Relaxed structures: P-3m1 SrMg2N2(0001) on F-43m ZnSe(110)

10 cells of SrMg2N2(0001) on 5 of ZnSe(110), with [14-50] along [1-11]; the film is strained by +4.9% and −4.4% in the plane and +0.3% along its normal. The learned potential PET-MAD placed the film on the substrate, for up to three pairs of terminations. DFT then relaxed up to 6 Å on each side of the interface, with the rest of the substrate held and the rest of the film rigid, and the same atoms of each slab alone.

The interface (60 Mg, 60 N, 50 Se, 30 Sr and 50 Zn atoms), relaxed in r2SCAN+rVV10:
250
Lattice="-7.9828 5.6447 0 -3.9914 -11.2894 0 0 0 51.2" pbc="T T F"
Se -7.986 -6.933 6.586
Se -3.995 -6.933 6.586
Se -7.986 -1.288 6.586
Se -3.995 -1.288 6.586
Se -7.986 4.356 6.586
Zn -5.992 -8.054 7.218
Zn -9.983 -2.409 7.218
Zn -5.992 -2.409 7.218
Zn -2 -2.409 7.218
Zn -5.992 3.236 7.218
Zn -7.982 -5.657 8.655
Zn -3.991 -5.657 8.655
Zn -7.982 -0.012 8.655
Zn -3.991 -0.012 8.655
Zn -7.982 5.633 8.655
Se -9.979 -4.237 8.756
Se -5.988 -4.237 8.756
Se -1.996 -4.237 8.756
Se -5.988 1.408 8.756
Se -1.996 1.408 8.756
Se -7.982 -7.038 10.711
Se -3.991 -7.038 10.711
Se -7.982 -1.393 10.711
Se -3.991 -1.393 10.711
Se -7.982 4.252 10.711
Zn -5.986 -8.457 10.754
Zn -9.977 -2.812 10.754
Zn -5.986 -2.812 10.754
Zn -1.994 -2.812 10.754
Zn -5.986 2.833 10.754
Zn -7.983 -5.645 12.724
Zn -3.991 -5.645 12.724
Se -9.979 -4.234 12.724
Se -5.987 -4.234 12.724
Se -1.996 -4.234 12.724
Zn -7.983 0 12.724
Zn -3.991 0 12.724
Zn 0 0 12.724
Se -5.987 1.411 12.724
Se -1.996 1.411 12.724
Zn -5.987 -8.467 14.72
Se -7.983 -7.056 14.72
Se -3.991 -7.056 14.72
Zn -9.979 -2.822 14.72
Zn -5.987 -2.822 14.72
Zn -1.996 -2.822 14.72
Se -7.983 -1.411 14.72
Se -3.991 -1.411 14.72
Zn -5.987 2.822 14.72
Se -7.983 4.234 14.72
Zn -7.983 -5.645 16.715
Zn -3.991 -5.645 16.715
Se -9.979 -4.234 16.715
Se -5.987 -4.234 16.715
Se -1.996 -4.234 16.715
Zn -7.983 0 16.715
Zn -3.991 0 16.715
Zn 0 0 16.715
Se -5.987 1.411 16.715
Se -1.996 1.411 16.715
Zn -5.987 -8.467 18.711
Se -7.983 -7.056 18.711
Se -3.991 -7.056 18.711
Zn -9.979 -2.822 18.711
Zn -5.987 -2.822 18.711
Zn -1.996 -2.822 18.711
Se -7.983 -1.411 18.711
Se -3.991 -1.411 18.711
Zn -5.987 2.822 18.711
Se -7.983 4.234 18.711
Zn -11.958 -5.646 20.68
Zn -7.991 -5.644 20.672
Zn -4.006 -5.629 20.669
Se -9.968 -4.214 20.707
Se -6.006 -4.215 20.71
Se -2.001 -4.242 20.688
Zn -3.995 0.003 20.729
Se -5.999 1.384 20.671
Se -1.985 1.391 20.696
Zn -7.99 -0.033 20.764
Se -7.995 -7.175 22.596
Se -4.008 -7.115 22.619
Zn -6.024 -2.687 22.618
Se -7.968 4.175 22.649
Zn -2.029 -2.824 22.668
Zn -9.874 -2.713 22.653
Zn -6.014 2.668 22.737
Zn -6.008 -8.581 22.762
Se -3.986 -1.373 22.777
Se -7.973 -1.266 22.888
Zn -4.01 -10.91 24.132
Zn -7.934 -5.366 24.083
Zn -3.998 -5.272 24.093
Se -9.912 -4.181 24.605
Se -5.999 -4.128 24.661
Se -2.032 -4.136 24.707
Se -5.915 1.397 24.733
Se -5.925 -9.764 24.843
Zn -4.408 -0.657 25.096
Zn -7.974 0.09 25.224
N -4.302 -1.205 26.925
Mg -2.769 -2.825 26.984
Mg -6.484 -1.756 26.996
Mg -2.239 -6.123 27.123
Mg -7.112 1.914 27.134
Mg -4.94 -8.424 27.164
Mg -5.713 -4.966 27.234
Mg -9.382 -3.85 27.194
N -7.978 -0.183 27.18
Mg -3.541 0.837 27.196
Mg -8.461 -7.263 27.287
Mg -8.046 5.177 27.318
N -6.365 -6.877 27.827
N -9.925 -5.761 27.904
N -3.544 -4.58 27.94
N -10.77 -2.339 27.875
N -8.665 3.261 27.878
N -7.086 -3.44 28.02
N -1.516 1.01 28.067
N -5.065 2.146 28.053
Sr -4.221 -6.515 29.548
Sr -8.594 -1.976 29.536
Sr -9.45 1.438 29.543
Sr -6.947 -8.726 29.638
Sr -7.813 -5.354 29.575
Sr -11.382 -4.2 29.603
Sr -5.01 -3.147 29.609
Sr -2.087 -0.865 29.637
Sr -6.553 3.671 29.627
Sr -5.746 0.326 29.668
N -4.789 -8.316 31.42
N -8.377 -7.185 31.427
N -5.581 -4.92 31.384
N -9.18 -3.791 31.379
N -2.786 -2.697 31.375
N -6.375 -1.545 31.37
N -9.961 -0.416 31.378
N -3.615 0.679 31.37
N -7.165 1.802 31.369
N -7.999 5.205 31.398
Mg -5.473 -10.239 31.947
Mg -9.866 -5.718 31.946
Mg -3.481 -4.617 31.932
Mg -7.087 -3.466 31.927
Mg -10.668 -2.328 31.937
Mg -4.277 -1.232 31.95
Mg -7.888 -0.095 31.938
Mg -8.664 3.278 31.947
Mg -6.276 -6.84 31.951
Mg -5.068 2.188 31.954
Mg -4.768 -8.303 33.597
Mg -8.36 -7.175 33.597
Mg -5.566 -4.917 33.597
Mg -9.159 -3.788 33.597
Mg -2.772 -2.659 33.597
Mg -6.365 -1.53 33.597
Mg -9.957 -0.401 33.597
Mg -3.571 0.728 33.597
Mg -7.163 1.857 33.597
Mg -7.961 5.244 33.597
N -5.46 -10.223 34.16
N -6.258 -6.837 34.16
N -9.851 -5.708 34.16
N -3.465 -4.579 34.16
N -7.057 -3.45 34.16
N -10.649 -2.321 34.16
N -4.263 -1.192 34.16
N -7.855 -0.063 34.16
N -5.061 2.195 34.16
N -8.653 3.324 34.16
Sr -6.913 -8.705 35.947
Sr -4.119 -6.447 35.947
Sr -7.712 -5.318 35.947
Sr -11.304 -4.189 35.947
Sr -4.918 -3.06 35.947
Sr -8.51 -1.931 35.947
Sr -2.124 -0.802 35.947
Sr -5.716 0.327 35.947
Sr -9.308 1.456 35.947
Sr -6.514 3.714 35.947
N -4.771 -8.314 37.734
N -8.364 -7.185 37.734
N -5.57 -4.927 37.734
N -9.162 -3.798 37.734
N -2.776 -2.669 37.734
N -6.368 -1.54 37.734
N -9.96 -0.411 37.734
N -3.574 0.717 37.734
N -7.166 1.846 37.734
N -7.964 5.233 37.734
Mg -5.464 -10.234 38.297
Mg -6.263 -6.847 38.297
Mg -9.855 -5.718 38.297
Mg -3.469 -4.59 38.297
Mg -7.061 -3.461 38.297
Mg -10.653 -2.332 38.297
Mg -4.267 -1.203 38.297
Mg -7.859 -0.074 38.297
Mg -5.065 2.184 38.297
Mg -8.657 3.313 38.297
Mg -4.768 -8.303 39.948
Mg -8.36 -7.175 39.948
Mg -5.566 -4.917 39.948
Mg -9.159 -3.788 39.948
Mg -2.772 -2.659 39.948
Mg -6.365 -1.53 39.948
Mg -9.957 -0.401 39.948
Mg -3.571 0.728 39.948
Mg -7.163 1.857 39.948
Mg -7.961 5.244 39.948
N -5.454 -10.22 40.501
N -6.252 -6.834 40.501
N -9.845 -5.705 40.501
N -3.458 -4.576 40.501
N -7.051 -3.447 40.501
N -10.643 -2.318 40.501
N -4.256 -1.189 40.501
N -7.849 -0.06 40.501
N -5.055 2.198 40.501
N -8.647 3.327 40.501
Sr -6.859 -8.669 42.299
Sr -4.066 -6.412 42.299
Sr -7.658 -5.283 42.299
Sr -11.25 -4.154 42.299
Sr -4.864 -3.025 42.299
Sr -8.456 -1.896 42.299
Sr -2.07 -0.767 42.299
Sr -5.662 0.362 42.299
Sr -9.254 1.491 42.299
Sr -6.46 3.749 42.299
N -4.701 -8.274 44.072
N -8.293 -7.145 44.072
N -5.5 -4.887 44.072
N -9.092 -3.758 44.072
N -2.705 -2.629 44.072
N -6.298 -1.5 44.072
N -9.89 -0.371 44.072
N -3.504 0.758 44.072
N -7.096 1.887 44.072
N -7.894 5.274 44.072
Mg -5.365 -10.171 44.659
Mg -6.163 -6.784 44.659
Mg -9.756 -5.655 44.659
Mg -3.369 -4.526 44.659
Mg -6.962 -3.398 44.659
Mg -10.554 -2.269 44.659
Mg -4.168 -1.14 44.659
Mg -7.76 -0.011 44.659
Mg -4.966 2.247 44.659
Mg -8.558 3.376 44.659

The strained slab of P-3m1 SrMg2N2(0001) alone (60 Mg, 60 N and 30 Sr atoms), relaxed in r2SCAN+rVV10:
150
Lattice="-7.9828 5.6447 0 -3.9914 -11.2894 0 0 0 30.72" pbc="T T F"
Mg -4.875 -8.372 6.656
Mg -8.469 -7.242 6.656
Mg -5.674 -4.984 6.656
Mg -9.267 -3.856 6.656
Mg -2.88 -2.727 6.656
Mg -6.472 -1.598 6.656
Mg -10.065 -0.468 6.656
Mg -3.679 0.66 6.656
Mg -7.271 1.789 6.657
Mg -8.069 5.176 6.657
N -6.336 -6.883 7.246
N -9.929 -5.754 7.246
N -3.543 -4.625 7.245
N -7.135 -3.496 7.246
N -10.727 -2.367 7.246
N -4.34 -1.238 7.246
N -7.933 -0.109 7.246
N -1.547 1.02 7.246
N -5.139 2.149 7.246
N -8.731 3.278 7.246
Sr -6.969 -8.74 9.008
Sr -4.175 -6.482 9.009
Sr -7.767 -5.353 9.01
Sr -11.359 -4.223 9.012
Sr -4.973 -3.095 9.011
Sr -8.565 -1.966 9.009
Sr -2.179 -0.837 9.009
Sr -5.771 0.292 9.012
Sr -9.364 1.421 9.012
Sr -6.57 3.679 9.011
N -4.785 -8.323 10.797
N -8.377 -7.194 10.797
N -5.583 -4.936 10.797
N -9.176 -3.807 10.796
N -2.789 -2.679 10.797
N -6.381 -1.55 10.797
N -9.973 -0.42 10.797
N -3.587 0.708 10.797
N -7.18 1.837 10.796
N -7.978 5.224 10.797
Mg -6.273 -6.853 11.359
Mg -9.865 -5.724 11.359
Mg -3.48 -4.596 11.359
Mg -7.072 -3.466 11.359
Mg -10.664 -2.337 11.359
Mg -4.277 -1.208 11.359
Mg -7.87 -0.08 11.359
Mg -1.484 1.05 11.359
Mg -5.075 2.179 11.359
Mg -8.668 3.308 11.359
Mg -4.764 -8.297 13.009
Mg -8.357 -7.169 13.009
Mg -5.563 -4.911 13.009
Mg -9.155 -3.782 13.009
Mg -2.769 -2.653 13.009
Mg -6.361 -1.524 13.009
Mg -9.953 -0.395 13.009
Mg -3.567 0.734 13.009
Mg -7.159 1.863 13.009
Mg -7.958 5.25 13.009
N -5.457 -10.217 13.572
N -6.255 -6.831 13.572
N -9.847 -5.702 13.572
N -3.461 -4.573 13.572
N -7.053 -3.444 13.572
N -10.646 -2.315 13.572
N -4.259 -1.186 13.572
N -7.852 -0.057 13.572
N -5.058 2.201 13.572
N -8.65 3.33 13.572
Sr -6.91 -8.699 15.359
Sr -4.116 -6.441 15.359
Sr -7.708 -5.312 15.359
Sr -11.301 -4.183 15.359
Sr -4.914 -3.054 15.359
Sr -8.507 -1.925 15.359
Sr -2.12 -0.796 15.359
Sr -5.713 0.333 15.359
Sr -9.305 1.462 15.359
Sr -6.511 3.72 15.359
N -4.768 -8.308 17.146
N -8.36 -7.179 17.146
N -5.566 -4.921 17.146
N -9.159 -3.792 17.146
N -2.772 -2.663 17.146
N -6.364 -1.534 17.146
N -9.957 -0.405 17.146
N -3.571 0.724 17.146
N -7.163 1.853 17.146
N -7.961 5.239 17.146
Mg -5.461 -10.228 17.709
Mg -6.259 -6.841 17.709
Mg -9.851 -5.712 17.709
Mg -3.465 -4.583 17.709
Mg -7.057 -3.454 17.709
Mg -10.65 -2.326 17.709
Mg -4.263 -1.197 17.709
Mg -7.856 -0.068 17.709
Mg -5.062 2.19 17.709
Mg -8.654 3.319 17.709
Mg -4.764 -8.297 19.36
Mg -8.357 -7.169 19.36
Mg -5.563 -4.911 19.36
Mg -9.155 -3.782 19.36
Mg -2.769 -2.653 19.36
Mg -6.361 -1.524 19.36
Mg -9.953 -0.395 19.36
Mg -3.567 0.734 19.36
Mg -7.159 1.863 19.36
Mg -7.958 5.25 19.36
N -5.45 -10.214 19.912
N -6.249 -6.827 19.912
N -9.841 -5.699 19.912
N -3.455 -4.57 19.912
N -7.047 -3.441 19.912
N -10.639 -2.312 19.912
N -4.253 -1.183 19.912
N -7.845 -0.054 19.912
N -5.051 2.204 19.912
N -8.644 3.333 19.912
Sr -6.856 -8.663 21.711
Sr -4.062 -6.405 21.711
Sr -7.654 -5.277 21.711
Sr -11.247 -4.148 21.711
Sr -4.86 -3.019 21.711
Sr -8.453 -1.89 21.711
Sr -2.066 -0.761 21.711
Sr -5.659 0.368 21.711
Sr -9.251 1.497 21.711
Sr -6.457 3.755 21.711
N -4.698 -8.268 23.484
N -8.29 -7.139 23.484
N -5.496 -4.881 23.484
N -9.088 -3.752 23.484
N -2.702 -2.623 23.484
N -6.294 -1.494 23.484
N -9.887 -0.365 23.484
N -3.5 0.764 23.484
N -7.093 1.893 23.484
N -7.891 5.28 23.484
Mg -5.362 -10.165 24.071
Mg -6.16 -6.778 24.071
Mg -9.752 -5.649 24.071
Mg -3.366 -4.52 24.071
Mg -6.958 -3.391 24.071
Mg -10.551 -2.262 24.071
Mg -4.164 -1.134 24.071
Mg -7.757 -0.005 24.071
Mg -4.963 2.253 24.071
Mg -8.555 3.382 24.071
